Relaxed structures from a DFT study of gaseous SiMe3(OiPr); name: isopropoxytrimethylsilane

They can include metastable forms and fragments. An ion may have rearranged or come apart. Learned potentials proposed many of the starting structures.

The neutral form of SiMe3(OiPr) (6 C, 16 H, 1 O and 1 Si atoms, singlet), relaxed in ωB97X-D3(BJ):
24
pbc="F F F"
Si 0.727 -0.44 -0.804
C 0.977 -2.132 -1.538
H 0.061 -2.48 -2.041
H 1.792 -2.123 -2.28
H 1.234 -2.864 -0.757
C 0.27 0.8 -2.128
H 1.086 0.908 -2.861
H 0.073 1.797 -1.702
H -0.634 0.48 -2.672
C 2.275 0.141 0.072
H 2.128 1.121 0.552
H 3.111 0.242 -0.64
H 2.579 -0.576 0.852
C -0.757 0.212 2.528
C -0.984 0.508 1.05
C -2.45 0.755 0.716
O -0.516 -0.597 0.28
H 0.312 0.046 2.727
H -1.105 1.047 3.156
H -1.306 -0.698 2.816
H -0.409 1.418 0.785
H -2.849 1.606 1.29
H -3.045 -0.141 0.955
H -2.569 0.97 -0.357

The cation of SiMe3(OiPr) (6 C, 16 H, 1 O and 1 Si atoms, charge +1, doublet), relaxed in ωB97X-D3(BJ):
24
pbc="F F F"
Si 0.602 -0.007 -1.016
C 0.454 -0.784 -2.671
H -0.59 -0.809 -3.014
H 1.075 -0.26 -3.413
H 0.816 -1.824 -2.592
C -0.129 1.983 -1.381
H 0.661 2.268 -2.09
H -0.086 2.437 -0.384
H -1.127 1.802 -1.795
C 2.264 0.31 -0.294
H 2.232 0.953 0.598
H 2.927 0.769 -1.043
H 2.703 -0.66 -0.003
C -0.349 -1.584 2.071
C -0.69 -0.252 1.425
C -2.092 0.239 1.73
O -0.587 -0.421 -0.023
H 0.674 -1.903 1.818
H -0.415 -1.491 3.165
H -1.055 -2.362 1.744
H 0.053 0.508 1.725
H -2.203 0.397 2.813
H -2.838 -0.503 1.407
H -2.301 1.193 1.223
